Relaxed surfaces of TiW3Cs2O12 (R3m)

Miller indices refer to the conventional cell with roughly a = 7.3 Å, c = 17.8 Å. A slab's termination, or an adsorbate's site, needn't be the most stable one. Unless it was free, the lattice is the bulk crystal's, which may come from another functional.

A (11-20) slab (6 Cs, 36 O, 3 Ti and 9 W atoms), relaxed in r2SCAN with the first 20 atoms held:
54
Lattice="7.2532 0 0 -0.0588 10.2782 0 0 0 27.3198" pbc="T T F"
W 1.766 2.541 11.847
W 5.363 7.68 11.831
O 0.482 1.304 12.304
O 3.157 1.292 12.314
O 4.023 8.975 12.315
O 6.697 8.961 12.3
O 5.391 0.602 13.66
O 1.805 3.191 13.66
Cs 5.323 3.787 13.66
Cs 1.797 6.438 13.66
O 5.373 7.076 13.66
O 1.785 9.669 13.66
Ti 7.108 10.217 13.66
W 3.527 10.261 13.66
O 0.482 1.304 15.016
O 3.157 1.292 15.006
O 4.023 8.975 15.005
O 6.697 8.961 15.02
W 1.766 2.541 15.473
W 5.363 7.68 15.489
O 1.887 1.797 7.061
W 1.89 2.813 8.439
O 3.392 3.765 8.525
O 0.454 3.898 8.461
O 7.103 6.684 8.619
O 5.574 4.709 9.827
W 0.04 5.468 9.797
O 1.847 1.734 9.936
O 1.969 5.646 9.924
Cs 1.802 8.816 10.089
Cs 5.46 1.24 10.22
Ti 3.721 4.978 10.234
O 5.174 8.237 10.165
O 0.626 3.787 11.226
O 3.32 3.609 11.315
O 6.895 6.441 11.342
O 4.133 6.205 11.526
O 4.133 6.205 15.794
O 3.32 3.609 16.004
O 6.895 6.441 15.978
O 0.626 3.787 16.094
Cs 5.46 1.24 17.1
Ti 3.721 4.978 17.086
O 5.174 8.237 17.155
Cs 1.802 8.816 17.231
O 1.847 1.734 17.384
O 1.969 5.646 17.396
O 5.574 4.709 17.493
W 0.04 5.468 17.523
O 7.103 6.684 18.701
O 3.392 3.765 18.795
W 1.89 2.813 18.88
O 0.454 3.898 18.859
O 1.887 1.797 20.258

A (11-20) slab (6 Cs, 36 O, 3 Ti and 9 W atoms), relaxed in r2SCAN:
54
Lattice="7.2532 0 0 -0.0588 10.2782 0 0 0 28.2538" pbc="T T F"
O 1.238 2.097 7.36
O 3.225 1.189 8.925
W 1.999 2.44 8.851
O 2.955 4.014 8.91
O 0.26 3.69 9.285
O 5.248 4.786 10.226
Cs 1.876 8.84 10.281
O 1.455 5.728 10.426
Cs 5.535 0.951 10.475
O 1.227 1.736 10.526
W 7.051 4.807 10.585
Ti 3.254 4.939 10.598
O 4.928 8.26 10.596
O 2.815 3.603 11.683
O 6.574 6.384 11.769
O 3.797 6.197 11.867
O 0.057 3.743 11.988
W 5.178 7.503 12.167
W 1.51 2.218 12.352
O 2.818 1.054 12.681
O 6.359 8.917 12.732
O 0.096 1.258 12.842
O 3.582 8.725 12.779
O 4.95 0.448 14.127
O 1.653 3.018 14.127
Cs 4.945 3.722 14.127
Cs 1.49 6.354 14.127
O 5.112 7.022 14.127
O 1.393 9.606 14.127
W 3.233 9.847 14.127
Ti 6.719 10.031 14.127
O 0.096 1.258 15.412
O 3.582 8.725 15.475
O 6.359 8.917 15.522
O 2.818 1.054 15.573
W 1.51 2.218 15.902
W 5.178 7.503 16.087
O 0.057 3.743 16.266
O 3.797 6.197 16.387
O 6.574 6.384 16.484
O 2.815 3.603 16.57
O 1.227 1.736 17.728
W 7.051 4.807 17.669
Ti 3.254 4.939 17.656
O 4.928 8.26 17.658
Cs 5.535 0.951 17.779
O 1.455 5.728 17.828
O 5.248 4.786 18.027
Cs 1.876 8.84 17.973
O 0.26 3.69 18.969
O 3.225 1.189 19.328
O 2.955 4.014 19.344
W 1.999 2.44 19.403
O 1.238 2.097 20.894

A (10-14) slab (6 Cs, 36 O, 3 Ti and 9 W atoms), relaxed in r2SCAN with the first 23 atoms held:
54
Lattice="7.2825 0 0 0 10.2783 0 0 0 27.3021" pbc="T T F"
O 1.356 1.301 11.817
O 5.927 1.301 11.817
O 2.296 3.833 11.859
O 4.987 3.833 11.859
W 3.641 5.122 12.347
Ti 0 10.217 12.393
O 2.296 6.434 12.769
O 4.987 6.434 12.769
O 1.36 8.964 12.811
O 5.923 8.964 12.811
Cs 3.641 1.309 14.099
O 3.641 4.54 14.093
O 0 7.087 14.146
O 3.641 8.341 14.109
O 0 0.613 14.165
Cs 0 3.798 14.215
W 1.829 7.691 14.152
W 5.454 7.691 14.152
O 2.286 6.461 15.443
O 4.997 6.461 15.443
O 1.345 8.993 15.486
O 5.937 8.993 15.486
W 0 0.004 15.973
O 3.452 5.898 7.614
O 7.277 9.323 7.605
Cs 0.179 6.007 7.901
Ti 3.604 4.836 8.898
W 0.009 0.106 8.974
O 1.493 1.129 9.097
O 5.85 1.191 9.088
O 2.11 3.704 9.117
O 5.141 3.74 9.104
O 7.272 9.383 10.434
O 3.679 1.931 10.545
O 0.037 3.148 10.518
O 3.624 5.755 10.49
W 1.976 2.52 10.589
W 5.601 2.641 10.578
Cs 3.661 8.811 10.769
O 1.347 1.421 16.26
O 5.925 1.409 16.269
Ti 3.641 5.78 16.677
O 3.632 2.22 17.044
O 2.3 4.464 17.34
O 4.97 4.459 17.342
O 7.273 3.243 17.483
W 1.833 2.724 17.555
W 5.427 2.713 17.555
Cs 7.274 6.654 17.68
O 0.016 9.799 17.672
O 3.643 6.939 17.87
Cs 3.59 9.734 18.563
O 1.92 2.166 19.173
O 5.346 2.156 19.173

A (01-12) slab (4 Cs, 24 O, 2 Ti and 6 W atoms), relaxed in r2SCAN with the first 13 atoms held:
36
Lattice="7.2532 0 0 0 7.2825 0 0 0 26.6443" pbc="T T F"
O 5.373 0 11.43
W 5.363 1.829 12.034
W 5.363 5.454 12.034
O 5.403 3.641 12.685
O 4.023 1.345 13.329
O 6.697 1.36 13.315
Cs 1.667 3.641 13.28
O 4.023 5.937 13.329
O 6.697 5.923 13.315
O 1.785 0 14.023
W 3.527 0 14.615
Ti 7.108 0 14.571
O 5.332 0 15.234
O 7.126 2.271 7.932
O 7.126 5.012 7.932
O 4.928 3.641 8.908
W 6.916 3.641 8.951
Cs 1.038 0 9.428
O 1.567 3.641 9.607
Ti 3.412 3.641 9.885
O 6.503 2.312 10.729
O 6.503 4.97 10.729
O 3.786 2.258 11.009
O 3.786 5.025 11.009
Cs 5.269 3.641 15.526
O 3.262 1.386 16.033
O 3.262 5.897 16.033
O 0.119 1.46 16.115
O 0.119 5.823 16.115
O 1.867 3.641 16.317
W 1.66 1.817 16.978
W 1.66 5.466 16.978
O 1.783 0 17.565
Cs 5.446 0 18.142
O 1.477 2.326 18.611
O 1.477 4.957 18.611

A (21-31) slab (10 Cs, 60 O, 5 Ti and 15 W atoms), relaxed in r2SCAN with the first 32 atoms held:
90
Lattice="7.2532 0 0 3.5385 15.8414 0 0 0 28.1854" pbc="T T F"
O 9.038 9.41 12.035
O 0.482 0.957 12.639
O 5.373 6.887 12.631
O 3.157 0.948 12.651
Cs 1.797 6.266 12.778
O 3.098 11.57 12.908
O 7.677 11.583 12.915
W 8.961 12.892 13.075
O 10.295 14.247 13.237
O 7.62 14.264 13.248
Cs 5.323 3.686 13.387
O 1.805 3.106 13.524
O 4.023 9.044 13.504
O 6.697 9.034 13.521
O 5.391 0.586 14.119
W 5.363 7.895 14.272
W 7.125 15.824 14.262
Ti 10.705 15.781 14.272
O 5.382 15.248 14.398
O 4.079 6.796 15.001
O 6.754 6.787 15.014
O 8.971 12.725 14.994
Cs 5.394 12.104 15.14
O 0.482 1.58 15.278
O 3.157 1.567 15.27
W 1.766 2.889 15.438
O 3.1 4.244 15.6
O 7.679 4.261 15.611
Cs 8.92 9.524 15.75
O 5.403 8.944 15.887
O 7.62 14.882 15.867
O 10.295 14.872 15.884
O 1.744 0.31 7.402
O 9.304 11.854 8.082
O 3.162 2.665 8.302
O 7.485 2.559 8.43
W 1.754 1.592 8.53
Cs 8.944 8.618 8.614
O 5.528 6.988 8.906
O 1.551 4.741 9.204
O 7.461 13.527 9.236
O 5.399 3.91 9.253
W 8.558 12.198 9.61
Ti 3.481 4.257 9.678
W 7.141 4.168 9.782
O 7.517 10.829 10.126
O 1.795 0.934 10.25
Cs 5.246 0.207 10.38
O 3.051 10.995 10.361
O 3.924 5.684 10.56
W 5.363 7.246 10.627
O 6.751 5.592 10.766
O 3.995 8.434 10.754
O 6.766 8.353 10.872
Cs 5.119 13.45 10.989
O 7.512 3.056 11.138
O 3.016 3.175 11.059
O 9.216 13.181 11.149
W 3.558 10.107 11.847
O 5.356 10.528 11.768
W 1.8 1.999 12.047
Ti 7.219 9.92 12.008
Ti 3.571 5.774 16.58
W 7.2 5.785 16.592
O 1.741 6.355 16.562
O 5.437 5.257 16.674
W 9.019 13.936 16.853
O 1.762 2.74 17.226
O 7.521 12.748 17.296
Cs 5.381 2.353 17.563
O 4.063 7.38 17.68
O 6.801 7.363 17.668
O 3.018 12.796 17.662
O 6.644 10.149 17.802
W 5.421 8.551 17.945
O 3.833 10.024 18.09
Cs 5.38 15.641 18.093
O 3.356 4.685 18.246
O 7.513 4.699 18.197
O 8.84 15.037 18.19
Ti 7.065 11.646 18.614
W 1.832 4.149 19.098
W 3.514 11.465 19.088
O 5.26 12.235 19.053
O 8.79 11.424 19.265
O 5.462 8.608 19.679
O 1.905 2.572 19.841
O 1.772 5.246 20.443
Cs 2.534 8.023 20.5
O 3.617 10.994 20.742
